Relaxed point defects in ZnGa (Cmcm)

Each is one defect in a periodic cell, named by the atoms that it adds and removes. Nearby atoms may have rearranged, and its site needn't be the most stable one. Unless it was free, the lattice is the bulk crystal's, which may come from another functional.

One interstitial N atom (Ga32NZn32), relaxed in r2SCAN with the lattice free:
65
Lattice="10.8804 -0.0012 0.0079 -4.0851 -7.8937 -6.0086 -8.1686 0.0004 -12.0169" pbc="T T T"
Ga -8.156 -6.783 -15.783
Ga -5.457 -6.792 -15.81
Ga -2.74 -6.743 -15.806
Ga -0.007 -6.719 -15.793
Zn -9.483 -4.9 -14.263
Zn -6.778 -4.939 -14.26
Zn -4.12 -4.939 -14.283
Zn -1.415 -4.9 -14.281
Ga -2.741 -6.784 -12.76
Zn -8.129 -3.075 -12.78
Zn -5.445 -3.076 -12.795
Zn -2.768 -3.087 -12.815
Ga -5.44 -6.793 -12.734
Ga -8.157 -6.742 -12.737
Ga -0.01 -6.718 -12.743
Zn -0.019 -3.102 -12.696
Zn -4.088 -4.823 -11.256
Zn -1.406 -4.816 -11.295
Zn 1.367 -4.807 -11.278
Ga -6.789 -1.164 -11.262
Ga -4.089 -1.183 -11.263
Zn -6.786 -4.799 -11.244
Ga -1.399 -1.183 -11.225
Ga 1.38 -1.162 -11.216
Ga -5.442 -6.686 -9.835
Ga -2.713 -6.733 -9.797
Ga -0.018 -6.73 -9.824
Ga 2.709 -6.687 -9.822
Zn -0.012 -3.065 -9.757
Zn -2.745 -3.052 -9.71
Zn -5.439 -3.033 -9.709
Zn 2.734 -3.046 -9.723
Zn -1.364 -4.859 -8.264
Zn 1.347 -4.858 -8.291
Zn 4.076 -4.843 -8.26
Ga -1.364 -1.163 -8.263
Ga 1.355 -1.138 -8.317
Ga 4.076 -1.082 -8.259
Zn -4.075 -4.857 -8.238
Ga -4.084 -1.138 -8.209
Zn -2.715 -3.066 -6.77
Zn 0.018 -3.053 -6.818
Zn 2.712 -3.034 -6.819
Zn 5.419 -3.047 -6.796
Ga -2.711 -6.729 -6.703
Ga -0.016 -6.731 -6.73
Ga 2.713 -6.685 -6.693
Ga 5.443 -6.686 -6.697
Zn 1.359 -4.823 -5.27
Zn 4.057 -4.799 -5.283
Ga -1.329 -1.184 -5.302
Ga 1.36 -1.184 -5.263
Ga 4.06 -1.165 -5.264
Ga 6.772 -1.163 -5.302
Zn -1.322 -4.815 -5.231
Zn 6.785 -4.807 -5.24
Zn 8.171 -3.102 -3.822
Zn 0.04 -3.088 -3.71
Zn 2.716 -3.076 -3.73
Zn 5.4 -3.075 -3.745
N 8.16 -1.919 -2.251
Ga 1.399 -1.122 -2.279
Ga -1.15 -0.878 -2.251
Ga 6.59 -0.879 -2.257
Ga 4.04 -1.121 -2.229
